Relaxed point defects in ZnTiO3 (R-3)

Each is one defect in a periodic cell, named by the atoms that it adds and removes. Nearby atoms may have rearranged, and its site needn't be the most stable one. Unless it was free, the lattice is the bulk crystal's, which may come from another functional.

Ti in place of one O atom (O47Ti17Zn16, charge +6), loosely relaxed in r2SCAN:
80
Lattice="-5.0711 -8.7833 0 -10.1421 0 0 -5.0711 -2.9278 -9.2494" pbc="T T T"
Ti -10.148 -8.867 -8.955
Ti -7.604 -4.377 -8.968
Ti -15.161 -8.79 -8.946
O -9.377 -7.27 -8.226
O -6.605 -5.783 -8.164
O -9.12 -10.201 -8.098
O -14.179 -10.126 -8.131
O -16.871 -9.003 -8.119
O -11.796 -9.01 -8.14
O -14.517 -7.199 -8.105
O -9.321 -4.614 -8.134
O -14.3 -4.461 -8.139
O -11.955 -3.062 -8.072
O -6.986 -2.857 -8.14
O -11.802 -5.651 -8.042
Zn -12.658 -7.42 -7.417
Zn -10.037 -2.889 -7.431
Zn -5.227 -2.811 -7.359
Zn -7.56 -7.36 -7.319
Ti -12.903 -4.391 -7.015
Zn -9.989 -6.054 -6.712
Zn -12.72 -10.23 -6.561
Zn -17.681 -10.154 -6.453
Zn -15.352 -5.89 -6.526
O -11.11 -7.347 -5.772
O -8.279 -5.942 -5.759
O -15.855 -10.383 -5.684
O -10.856 -10.316 -5.723
O -13.492 -8.557 -5.733
O -8.446 -8.572 -5.744
O -16.219 -7.43 -5.746
O -13.256 -5.695 -5.684
O -5.881 -4.19 -5.746
O -13.39 -3.109 -5.688
O -8.683 -3.04 -5.747
Ti -15.201 -8.707 -4.918
Ti -10.094 -8.731 -4.931
Ti -7.644 -4.436 -4.944
Ti -12.636 -7.311 -4.402
Ti -5.203 -2.849 -4.389
Ti -7.591 -7.327 -4.317
Ti -10.009 -2.767 -4.269
Ti -12.846 -4.357 -4.233
O -14.334 -7.411 -3.624
O -6.92 -5.749 -3.552
O -9.179 -4.313 -3.607
O -6.8 -3.075 -3.552
O -4.341 -1.388 -3.615
O -6.58 -8.686 -3.527
O -11.628 -8.604 -3.548
O -9.279 -7.48 -3.535
O -11.738 -3.053 -3.529
O -9.391 -1.29 -3.46
O -11.94 -5.774 -3.449
O -4.239 -4.256 -3.357
Zn -7.519 -1.373 -3.047
Zn -10.089 -5.841 -2.675
Zn -2.544 -1.429 -2.69
Zn -5.131 -5.934 -2.641
Zn -10.077 -8.703 -1.981
Zn -7.584 -4.445 -1.983
Zn -15.24 -8.792 -1.92
Zn -12.652 -4.459 -1.459
O -13.352 -8.84 -1.157
O -5.938 -1.58 -1.235
O -8.29 -8.888 -1.103
O -5.9 -7.169 -1.094
O -13.661 -6.024 -1.079
O -8.598 -5.95 -1.102
O -10.788 -4.486 -1.085
O -8.46 -2.838 -1.129
O -3.358 -2.77 -1.128
O -11.105 -1.558 -1.058
O -10.978 -7.191 -1.016
O -5.802 -4.481 -1.039
Ti -7.615 -7.327 -0.31
Ti -10.186 -2.959 -0.258
Ti -4.975 -3.008 -0.305
Ti -7.5 -1.496 -0.329
Ti -12.641 -7.293 -0.203

Ti in place of one O atom (O47Ti17Zn16, charge -2), loosely relaxed in r2SCAN:
80
Lattice="-5.0711 -8.7833 0 -10.1421 0 0 -5.0711 -2.9278 -9.2494" pbc="T T T"
Ti -15.2 -8.777 -8.958
Ti -10.097 -8.786 -9.005
Ti -7.588 -4.419 -8.976
O -14.213 -10.162 -8.161
O -11.795 -8.974 -8.166
O -16.892 -8.897 -8.16
O -9.382 -7.288 -8.213
O -11.71 -5.755 -8.201
O -9.269 -4.54 -8.186
O -11.926 -2.874 -8.168
O -6.918 -2.837 -8.153
O -9.12 -10.197 -8.136
O -14.447 -7.237 -8.138
O -6.58 -5.772 -8.121
O -14.26 -4.532 -8.129
Zn -5.119 -2.931 -7.358
Zn -12.591 -7.374 -7.325
Zn -7.656 -7.256 -7.259
Zn -10.044 -2.941 -7.302
Ti -12.493 -4.384 -6.922
Zn -12.645 -10.239 -6.6
Zn -17.786 -10.141 -6.565
Zn -15.233 -5.934 -6.511
Zn -10.259 -5.499 -5.955
O -15.988 -10.319 -5.784
O -10.821 -10.318 -5.77
O -13.522 -8.639 -5.753
O -13.353 -5.864 -5.763
O -13.602 -3.061 -5.78
O -8.486 -8.579 -5.745
O -16.235 -7.428 -5.722
O -11.131 -7.374 -5.721
O -8.326 -5.913 -5.72
O -5.874 -4.259 -5.748
O -8.546 -2.977 -5.729
Ti -15.201 -8.842 -4.894
Ti -10.159 -8.792 -4.914
Ti -7.573 -4.35 -4.883
Ti -12.62 -4.363 -4.522
Ti -10.23 -3.006 -4.503
Ti -12.699 -7.356 -4.374
Ti -7.604 -7.319 -4.351
Ti -4.974 -2.974 -4.418
O -11.713 -8.73 -3.551
O -14.406 -7.431 -3.586
O -9.173 -4.348 -3.602
O -9.51 -1.365 -3.562
O -4.356 -1.378 -3.588
O -6.666 -8.715 -3.533
O -9.303 -7.484 -3.523
O -6.896 -5.791 -3.521
O -6.728 -3.116 -3.542
O -11.944 -5.882 -3.45
O -4.135 -4.292 -3.367
O -11.819 -3.057 -3.362
Zn -7.659 -1.518 -2.924
Zn -5.076 -5.874 -2.657
Zn -10.099 -5.845 -2.653
Zn -2.575 -1.448 -2.658
Zn -15.231 -8.811 -2.008
Zn -10.124 -8.769 -1.985
Zn -7.555 -4.394 -1.98
Zn -12.656 -4.377 -1.758
O -13.378 -8.797 -1.228
O -8.476 -2.771 -1.225
O -5.966 -1.554 -1.173
O -8.285 -8.851 -1.118
O -10.948 -7.165 -1.068
O -5.899 -7.188 -1.119
O -13.641 -5.955 -1.099
O -8.561 -5.928 -1.111
O -10.804 -4.458 -1.06
O -3.352 -2.741 -1.075
O -5.784 -4.482 -1.048
O -11.07 -1.532 -1.036
Ti -7.585 -7.319 -0.298
Ti -12.646 -7.33 -0.247
Ti -10.102 -2.911 -0.229
Ti -5.044 -2.935 -0.179
Ti -7.575 -1.431 -0.094

Ti in place of one O atom (O47Ti17Zn16, charge +3, atomic moments summing to 0.9 μB), loosely relaxed in r2SCAN:
80
Lattice="-5.0711 -8.7833 0 -10.1421 0 0 -5.0711 -2.9278 -9.2494" pbc="T T T"
Ti -10.141 -8.821 -8.973
Ti -7.609 -4.387 -8.984
Ti -15.181 -8.793 -8.924
O -11.803 -8.995 -8.151
O -9.405 -7.28 -8.23
O -6.606 -5.777 -8.163
O -11.758 -5.713 -8.174
O -9.28 -4.552 -8.192
O -6.935 -2.85 -8.168
O -14.203 -10.162 -8.139
O -9.12 -10.191 -8.135
O -16.897 -8.943 -8.143
O -14.479 -7.232 -8.12
O -14.262 -4.537 -8.125
O -11.948 -2.958 -8.116
Zn -12.61 -7.385 -7.378
Zn -5.138 -2.903 -7.403
Zn -7.671 -7.267 -7.284
Zn -10.047 -2.939 -7.322
Ti -12.643 -4.379 -6.947
Zn -12.669 -10.241 -6.59
Zn -17.726 -10.148 -6.519
Zn -15.252 -5.907 -6.542
Zn -10.281 -5.501 -6.047
O -10.817 -10.319 -5.755
O -11.127 -7.362 -5.753
O -5.886 -4.22 -5.779
O -15.891 -10.359 -5.726
O -13.52 -8.607 -5.735
O -8.453 -8.572 -5.737
O -16.228 -7.415 -5.738
O -8.339 -5.912 -5.728
O -13.337 -5.82 -5.728
O -13.512 -3.076 -5.731
O -8.589 -3.01 -5.722
Ti -15.237 -8.758 -4.93
Ti -10.129 -8.735 -4.946
Ti -7.558 -4.42 -4.935
Ti -12.683 -7.372 -4.4
Ti -12.719 -4.419 -4.38
Ti -5.086 -2.872 -4.419
Ti -7.612 -7.328 -4.327
Ti -10.037 -2.87 -4.338
O -11.669 -8.681 -3.566
O -14.363 -7.455 -3.595
O -9.161 -4.323 -3.578
O -6.731 -3.1 -3.581
O -4.335 -1.388 -3.601
O -6.61 -8.703 -3.539
O -9.298 -7.485 -3.531
O -11.928 -5.84 -3.466
O -6.904 -5.768 -3.548
O -4.171 -4.292 -3.46
O -11.747 -3.079 -3.51
O -9.424 -1.349 -3.52
Zn -7.556 -1.464 -2.943
Zn -5.097 -5.895 -2.652
Zn -2.539 -1.459 -2.677
Zn -10.09 -5.854 -2.625
Zn -15.228 -8.788 -1.957
Zn -10.108 -8.759 -1.964
Zn -7.569 -4.429 -1.961
Zn -12.659 -4.403 -1.539
O -13.368 -8.812 -1.174
O -8.485 -2.802 -1.199
O -5.994 -1.579 -1.211
O -8.28 -8.867 -1.132
O -5.908 -7.166 -1.119
O -13.652 -5.993 -1.11
O -8.588 -5.942 -1.096
O -10.797 -4.476 -1.07
O -5.783 -4.479 -1.059
O -3.387 -2.75 -1.111
O -11.09 -1.56 -1.083
O -10.97 -7.181 -1.042
Ti -7.602 -7.33 -0.311
Ti -12.65 -7.293 -0.242
Ti -5.026 -2.979 -0.189
Ti -10.155 -2.932 -0.24
Ti -7.565 -1.487 -0.205

Ti in place of one O atom (O47Ti17Zn16, charge +1, atomic moments summing to 0.9 μB), loosely relaxed in r2SCAN:
80
Lattice="-5.0711 -8.7833 0 -10.1421 0 0 -5.0711 -2.9278 -9.2494" pbc="T T T"
Ti -10.126 -8.8 -8.986
Ti -7.604 -4.405 -8.987
Ti -15.191 -8.782 -8.933
O -11.794 -8.989 -8.16
O -9.398 -7.281 -8.236
O -11.728 -5.755 -8.196
O -6.612 -5.78 -8.154
O -9.277 -4.545 -8.2
O -6.928 -2.852 -8.166
O -14.199 -10.156 -8.143
O -9.12 -10.19 -8.147
O -16.893 -8.926 -8.144
O -14.467 -7.234 -8.126
O -14.287 -4.548 -8.117
O -11.926 -2.913 -8.114
Zn -5.128 -2.906 -7.38
Zn -12.604 -7.393 -7.35
Zn -7.675 -7.264 -7.281
Zn -10.038 -2.934 -7.309
Ti -12.576 -4.39 -6.92
Zn -12.671 -10.245 -6.584
Zn -15.254 -5.921 -6.551
Zn -17.739 -10.147 -6.536
Zn -10.272 -5.502 -6.038
O -10.838 -10.307 -5.76
O -5.896 -4.24 -5.78
O -13.581 -3.049 -5.757
O -15.911 -10.352 -5.745
O -13.527 -8.625 -5.734
O -8.468 -8.577 -5.742
O -16.231 -7.421 -5.729
O -11.129 -7.37 -5.746
O -13.36 -5.868 -5.744
O -8.34 -5.91 -5.717
O -8.598 -3.015 -5.728
Ti -15.227 -8.786 -4.917
Ti -10.152 -8.758 -4.933
Ti -7.551 -4.394 -4.915
Ti -12.69 -4.406 -4.479
Ti -12.69 -7.345 -4.387
Ti -5.027 -2.91 -4.43
Ti -7.613 -7.329 -4.339
Ti -10.073 -2.889 -4.338
O -11.682 -8.691 -3.558
O -14.372 -7.448 -3.589
O -9.169 -4.329 -3.568
O -6.742 -3.109 -3.584
O -4.34 -1.382 -3.6
O -6.625 -8.711 -3.538
O -9.297 -7.485 -3.528
O -11.913 -5.841 -3.469
O -6.907 -5.779 -3.54
O -4.168 -4.303 -3.46
O -11.754 -3.083 -3.456
O -9.432 -1.346 -3.527
Zn -7.557 -1.482 -2.862
Zn -5.093 -5.881 -2.66
Zn -2.551 -1.464 -2.67
Zn -10.09 -5.857 -2.627
Zn -15.216 -8.789 -1.963
Zn -10.118 -8.768 -1.971
Zn -7.568 -4.405 -1.966
Zn -12.651 -4.391 -1.651
O -13.366 -8.801 -1.18
O -8.487 -2.785 -1.204
O -5.996 -1.573 -1.204
O -8.286 -8.858 -1.13
O -5.907 -7.172 -1.124
O -13.639 -5.979 -1.114
O -8.574 -5.935 -1.097
O -10.801 -4.473 -1.06
O -5.775 -4.487 -1.073
O -3.376 -2.746 -1.112
O -11.085 -1.548 -1.074
O -10.96 -7.175 -1.046
Ti -12.65 -7.308 -0.251
Ti -7.595 -7.328 -0.307
Ti -5.059 -2.951 -0.207
Ti -10.124 -2.915 -0.243
Ti -7.579 -1.467 -0.086

Ti in place of one O atom (O47Ti17Zn16, charge +5, atomic moments summing to 0.7 μB), loosely relaxed in r2SCAN:
80
Lattice="-5.0711 -8.7833 0 -10.1421 0 0 -5.0711 -2.9278 -9.2494" pbc="T T T"
Ti -10.147 -8.835 -8.954
Ti -7.594 -4.365 -8.966
Ti -15.159 -8.781 -8.944
O -9.399 -7.247 -8.199
O -6.602 -5.773 -8.16
O -9.12 -10.182 -8.109
O -14.177 -10.13 -8.135
O -16.873 -8.983 -8.126
O -11.798 -8.989 -8.144
O -14.499 -7.214 -8.104
O -11.758 -5.653 -8.05
O -9.3 -4.586 -8.146
O -14.258 -4.495 -8.11
O -11.941 -3.029 -8.077
O -6.955 -2.843 -8.144
Zn -12.653 -7.406 -7.378
Zn -10.031 -2.887 -7.384
Zn -5.175 -2.857 -7.364
Zn -7.568 -7.339 -7.315
Ti -12.764 -4.374 -6.972
Zn -10.023 -5.996 -6.665
Zn -12.701 -10.24 -6.566
Zn -17.728 -10.166 -6.461
Zn -15.282 -5.892 -6.5
O -11.13 -7.365 -5.766
O -8.291 -5.944 -5.751
O -5.91 -4.208 -5.765
O -15.89 -10.376 -5.703
O -10.858 -10.318 -5.728
O -13.509 -8.592 -5.719
O -8.461 -8.575 -5.74
O -16.219 -7.429 -5.746
O -13.325 -5.763 -5.701
O -13.531 -3.094 -5.712
O -8.676 -3.043 -5.746
Ti -15.229 -8.742 -4.924
Ti -10.119 -8.745 -4.932
Ti -7.614 -4.428 -4.944
Ti -12.672 -7.335 -4.394
Ti -5.132 -2.874 -4.406
Ti -7.607 -7.325 -4.325
Ti -12.779 -4.393 -4.299
Ti -10.035 -2.816 -4.289
O -14.353 -7.444 -3.593
O -6.918 -5.763 -3.551
O -9.181 -4.316 -3.589
O -6.774 -3.104 -3.571
O -4.351 -1.389 -3.601
O -6.596 -8.694 -3.532
O -11.651 -8.63 -3.544
O -9.289 -7.487 -3.532
O -11.754 -3.056 -3.509
O -9.41 -1.328 -3.477
O -11.933 -5.808 -3.448
O -4.219 -4.278 -3.41
Zn -7.531 -1.426 -3.072
Zn -10.086 -5.851 -2.663
Zn -2.548 -1.429 -2.688
Zn -5.117 -5.914 -2.649
Zn -10.088 -8.714 -1.976
Zn -7.577 -4.439 -1.99
Zn -15.238 -8.78 -1.944
Zn -12.64 -4.421 -1.541
O -5.963 -1.569 -1.217
O -8.283 -8.874 -1.106
O -13.368 -8.813 -1.142
O -5.894 -7.15 -1.098
O -13.65 -5.983 -1.077
O -8.59 -5.943 -1.099
O -10.788 -4.468 -1.072
O -8.458 -2.828 -1.137
O -3.362 -2.753 -1.122
O -11.089 -1.548 -1.054
O -10.974 -7.178 -1.027
O -5.792 -4.464 -1.043
Ti -7.601 -7.32 -0.308
Ti -4.984 -2.982 -0.289
Ti -7.545 -1.474 -0.311
Ti -12.642 -7.261 -0.209
Ti -10.178 -2.943 -0.225

Ti in place of one O atom (O47Ti17Zn16, charge -1, atomic moments summing to 0.9 μB), loosely relaxed in r2SCAN:
80
Lattice="-5.0711 -8.7833 0 -10.1421 0 0 -5.0711 -2.9278 -9.2494" pbc="T T T"
Ti -15.197 -8.767 -8.953
Ti -10.108 -8.788 -9
Ti -7.6 -4.419 -8.975
O -14.201 -10.149 -8.156
O -11.786 -8.975 -8.157
O -9.394 -7.283 -8.218
O -11.725 -5.758 -8.202
O -9.278 -4.531 -8.18
O -6.927 -2.842 -8.157
O -9.117 -10.192 -8.147
O -16.891 -8.911 -8.147
O -14.454 -7.228 -8.13
O -6.598 -5.771 -8.125
O -14.284 -4.521 -8.119
O -11.916 -2.9 -8.14
Zn -5.127 -2.91 -7.37
Zn -12.601 -7.383 -7.329
Zn -7.664 -7.261 -7.271
Zn -10.034 -2.918 -7.308
Ti -12.549 -4.392 -6.94
Zn -12.652 -10.237 -6.593
Zn -17.772 -10.144 -6.563
Zn -15.244 -5.935 -6.522
Zn -10.264 -5.508 -5.989
O -15.963 -10.352 -5.779
O -10.826 -10.318 -5.765
O -13.358 -5.864 -5.755
O -5.881 -4.254 -5.751
O -13.589 -3.062 -5.77
O -13.527 -8.635 -5.74
O -8.483 -8.583 -5.745
O -16.236 -7.435 -5.724
O -11.129 -7.373 -5.733
O -8.332 -5.916 -5.72
O -8.56 -2.993 -5.738
Ti -15.212 -8.842 -4.902
Ti -10.156 -8.783 -4.923
Ti -7.571 -4.367 -4.904
Ti -12.613 -4.375 -4.498
Ti -12.693 -7.349 -4.376
Ti -10.188 -2.991 -4.44
Ti -4.988 -2.959 -4.416
Ti -7.603 -7.322 -4.35
O -11.705 -8.721 -3.557
O -14.387 -7.439 -3.592
O -9.17 -4.357 -3.599
O -6.735 -3.118 -3.567
O -4.355 -1.382 -3.598
O -6.649 -8.711 -3.536
O -9.297 -7.493 -3.527
O -11.916 -5.873 -3.459
O -6.898 -5.789 -3.532
O -9.499 -1.357 -3.54
O -4.143 -4.296 -3.403
O -11.822 -3.041 -3.363
Zn -7.636 -1.51 -2.912
Zn -5.08 -5.88 -2.665
Zn -2.574 -1.437 -2.652
Zn -10.085 -5.858 -2.629
Zn -15.221 -8.806 -1.987
Zn -10.124 -8.774 -1.98
Zn -7.548 -4.399 -1.983
Zn -12.65 -4.365 -1.74
O -13.371 -8.792 -1.195
O -8.476 -2.782 -1.239
O -5.979 -1.563 -1.186
O -8.286 -8.849 -1.122
O -10.946 -7.174 -1.062
O -5.897 -7.184 -1.122
O -13.629 -5.957 -1.111
O -8.556 -5.925 -1.108
O -10.803 -4.462 -1.052
O -5.769 -4.487 -1.061
O -3.367 -2.739 -1.08
O -11.077 -1.529 -1.035
Ti -12.637 -7.301 -0.251
Ti -7.587 -7.317 -0.3
Ti -10.102 -2.901 -0.233
Ti -5.053 -2.933 -0.185
Ti -7.59 -1.455 -0.097

Ti in place of one Zn atom (O48Ti17Zn15, charge +1, atomic moments summing to 0.9 μB), loosely relaxed in r2SCAN:
80
Lattice="-5.0711 -8.7833 0 -10.1421 0 0 -5.0711 -2.9278 -9.2494" pbc="T T T"
Ti -15.215 -8.779 -8.964
Ti -10.156 -8.776 -8.99
Ti -12.66 -4.381 -8.973
Ti -7.602 -4.421 -8.984
O -14.211 -10.161 -8.152
O -16.906 -8.955 -8.151
O -11.835 -8.948 -8.154
O -14.509 -7.239 -8.153
O -6.623 -5.793 -8.159
O -14.41 -4.493 -8.155
O -11.973 -2.835 -8.15
O -9.226 -10.213 -8.129
O -9.453 -7.244 -8.15
O -11.701 -5.754 -8.137
O -9.279 -4.546 -8.149
O -6.789 -2.872 -8.141
Zn -12.674 -7.316 -7.317
Zn -7.623 -7.327 -7.319
Zn -10.133 -2.927 -7.319
Ti -5.074 -2.933 -7.222
Zn -17.712 -10.23 -6.551
Zn -15.223 -5.898 -6.556
Zn -10.14 -5.851 -6.561
Zn -12.698 -10.219 -6.547
O -10.81 -10.342 -5.756
O -5.908 -4.202 -5.759
O -13.702 -3.026 -5.777
O -15.899 -10.322 -5.721
O -13.533 -8.608 -5.717
O -8.457 -8.627 -5.724
O -16.207 -7.419 -5.724
O -11.124 -7.41 -5.729
O -13.385 -5.926 -5.727
O -8.306 -5.926 -5.727
O -11.002 -4.228 -5.729
O -8.584 -3.008 -5.734
Ti -15.216 -8.78 -4.889
Ti -10.136 -8.76 -4.903
Ti -12.667 -4.409 -4.906
Ti -7.62 -4.39 -4.908
Ti -12.683 -7.334 -4.343
Ti -7.598 -7.319 -4.344
Ti -10.144 -2.923 -4.347
Ti -5.073 -2.927 -4.282
O -11.692 -8.709 -3.537
O -6.623 -8.69 -3.519
O -14.358 -7.481 -3.522
O -9.294 -7.484 -3.538
O -11.98 -5.775 -3.545
O -6.9 -5.77 -3.544
O -9.153 -4.305 -3.542
O -4.088 -4.307 -3.519
O -11.839 -3.088 -3.548
O -6.759 -3.084 -3.52
O -9.448 -1.39 -3.523
O -4.363 -1.389 -3.518
Zn -10.142 -5.851 -2.695
Zn -5.077 -5.865 -2.688
Zn -7.62 -1.456 -2.679
Zn -2.518 -1.464 -2.685
Zn -15.216 -8.778 -1.922
Zn -10.128 -8.787 -1.928
Zn -12.674 -4.397 -1.93
Zn -7.611 -4.378 -1.933
O -13.375 -8.855 -1.1
O -8.304 -8.854 -1.072
O -10.989 -7.159 -1.104
O -5.929 -7.142 -1.11
O -13.66 -5.943 -1.081
O -8.591 -5.941 -1.113
O -10.835 -4.478 -1.106
O -5.778 -4.459 -1.089
O -8.453 -2.763 -1.085
O -3.387 -2.769 -1.091
O -11.134 -1.558 -1.117
O -6.06 -1.542 -1.086
Ti -12.657 -7.32 -0.292
Ti -7.616 -7.295 -0.29
Ti -10.146 -2.927 -0.288
Ti -5.071 -2.924 -0.265

Ti in place of one Zn atom (O114Ti39Zn37, charge +2), relaxed in r2SCAN:
190
Lattice="7.6066 10.2472 4.6247 12.6776 -1.4639 -4.6247 -5.0711 11.7111 -4.6247" pbc="T T T"
O 8.416 8.775 -8.129
O 5.93 10.282 -8.13
O 8.479 11.682 -8.131
Ti 7.609 10.248 -7.252
Zn 7.592 7.266 -6.536
Zn 10.2 11.722 -6.534
Zn 5.034 11.751 -6.536
O 6.776 8.991 -5.794
O 9.112 10.153 -5.795
O 6.937 11.595 -5.796
O 9.286 4.559 -5.726
O 6.615 5.744 -5.724
O 11.693 5.767 -5.735
O 4.377 7.249 -5.737
O 9.432 7.253 -5.74
O 1.686 8.949 -5.735
O 11.821 8.947 -5.736
O 4.104 10.164 -5.741
O 1.844 11.638 -5.727
O 12.006 11.637 -5.724
O 9.289 13.322 -5.741
O 4.206 13.358 -5.724
O 6.627 14.544 -5.737
O 11.695 14.543 -5.727
O 9.445 16.024 -5.735
Ti 7.605 4.375 -4.897
Ti 12.682 4.415 -4.903
Ti 0.021 8.77 -4.903
Ti 5.051 8.777 -4.91
Ti 10.16 8.766 -4.909
Ti 2.524 13.185 -4.897
Ti 7.615 13.197 -4.91
Ti 12.696 13.181 -4.897
Ti 10.123 17.557 -4.903
Ti 12.644 1.501 -4.384
Ti 10.135 5.843 -4.351
Ti -2.484 10.259 -4.382
Ti 2.532 10.259 -4.352
Ti 10.159 14.638 -4.351
Ti 12.665 18.981 -4.383
Ti 5.071 5.848 -4.34
Ti 7.609 10.246 -4.292
Ti 12.686 10.249 -4.34
Ti 5.068 14.643 -4.341
O 5.787 7.405 -3.554
O 10.839 7.404 -3.554
O 3.531 8.87 -3.554
O 10.98 10.091 -3.554
O 6.057 13.244 -3.554
O 8.455 14.466 -3.555
O 8.624 0.074 -3.527
O 10.988 1.297 -3.527
O 8.304 2.993 -3.525
O 13.37 2.988 -3.526
O 6.054 4.479 -3.52
O 11.12 4.484 -3.526
O 3.39 5.698 -3.53
O 8.46 5.688 -3.53
O 13.525 5.688 -3.53
O 0.702 7.402 -3.53
O -1.558 8.885 -3.526
O 8.588 8.866 -3.539
O 13.657 8.868 -3.529
O 0.862 10.086 -3.526
O 5.922 10.089 -3.539
O -1.83 11.794 -3.526
O 3.234 11.788 -3.53
O 8.314 11.786 -3.54
O 13.38 11.785 -3.52
O 0.979 13.271 -3.525
O 11.131 13.264 -3.53
O -1.709 14.454 -3.527
O 3.39 14.477 -3.521
O 13.542 14.476 -3.525
O 5.778 16.174 -3.53
O 10.843 16.17 -3.526
O 15.911 16.212 -3.527
O 13.668 17.648 -3.526
O 8.597 17.651 -3.53
O 11.012 18.866 -3.526
Zn 5.07 2.93 -2.698
Zn 10.131 2.937 -2.687
Zn 15.207 2.927 -2.697
Zn -2.53 7.325 -2.697
Zn 2.541 7.324 -2.694
Zn 7.606 7.31 -2.682
Zn 12.674 7.319 -2.694
Zn 0.02 11.716 -2.687
Zn 5.065 11.716 -2.683
Zn 10.152 11.714 -2.682
Zn 15.214 11.707 -2.698
Zn 2.54 16.103 -2.698
Zn 7.61 16.096 -2.694
Zn 12.677 16.085 -2.687
Zn 10.147 20.487 -2.698
Zn 5.084 -0.008 -1.948
Zn 2.527 4.384 -1.936
Zn 7.602 4.389 -1.928
Zn 12.676 4.4 -1.935
Zn 0.01 8.781 -1.935
Zn 5.073 8.78 -1.934
Zn 10.145 8.785 -1.933
Zn 15.225 8.778 -1.935
Zn 2.539 13.18 -1.928
Zn 7.605 13.175 -1.934
Zn 12.684 13.171 -1.928
Zn 17.752 13.188 -1.948
Zn -0.009 17.561 -1.948
Zn 5.072 17.579 -1.935
Zn 10.137 17.56 -1.935
O 4.218 1.616 -1.111
O 1.548 2.827 -1.068
O 6.608 2.843 -1.093
O -0.706 4.313 -1.086
O 4.36 4.31 -1.092
O 9.441 4.315 -1.097
O 1.679 6.015 -1.101
O 6.752 6.016 -1.101
O 11.824 6.023 -1.103
O 16.905 6.013 -1.086
O 4.087 7.23 -1.104
O 9.161 7.231 -1.105
O 14.237 7.227 -1.101
O 1.843 8.707 -1.103
O 6.907 8.706 -1.105
O 11.981 8.706 -1.105
O 17.064 8.708 -1.068
O 4.22 10.409 -1.105
O 9.293 10.411 -1.105
O 14.373 10.402 -1.092
O 1.555 11.625 -1.097
O 6.624 11.624 -1.105
O 11.7 11.621 -1.102
O 16.777 11.625 -1.112
O 4.373 13.103 -1.102
O 9.443 13.1 -1.105
O 14.52 13.082 -1.093
O 1.697 14.815 -1.093
O 6.757 14.805 -1.105
O 11.829 14.8 -1.097
O 4.091 16.028 -1.092
O 9.157 16.01 -1.103
O 1.83 17.498 -1.112
O 6.909 17.498 -1.101
O 4.214 19.205 -1.067
O 6.626 20.414 -1.085
Ti 2.569 1.459 -0.299
Ti 5.07 5.855 -0.288
Ti 10.14 5.856 -0.283
Ti 2.54 10.249 -0.283
Ti 7.608 10.247 -0.287
Ti 12.68 10.244 -0.289
Ti 17.739 10.276 -0.3
Ti 5.074 14.641 -0.289
Ti 10.144 14.635 -0.283
Ti 2.518 19.005 -0.299
Ti 5.07 2.939 0.285
Ti 2.538 7.321 0.278
Ti 7.606 7.318 0.28
Ti 12.677 7.318 0.278
Ti 5.072 11.713 0.28
Ti 10.146 11.709 0.28
Ti 15.206 11.702 0.285
Ti 2.55 16.099 0.285
Ti 7.61 16.101 0.278
O 5.765 4.464 1.106
O 3.515 5.943 1.097
O 8.594 5.947 1.102
O 5.919 7.151 1.093
O 10.997 7.157 1.103
O 3.237 8.856 1.103
O 8.305 8.858 1.096
O 13.382 8.854 1.097
O 6.057 10.338 1.096
O 11.134 10.332 1.093
O 3.391 11.543 1.102
O 8.463 11.545 1.096
O 13.538 11.543 1.106
O 5.771 13.258 1.092
O 10.839 13.251 1.102
O 3.522 14.734 1.106
O 8.59 14.727 1.103
O 5.927 15.944 1.096
Zn 5.077 8.784 1.913
Zn 10.141 8.786 1.914
Zn 7.607 13.17 1.912
Zn 7.61 10.247 2.685
O 6.623 8.687 3.515
O 9.452 10.173 3.516
O 6.75 11.879 3.515
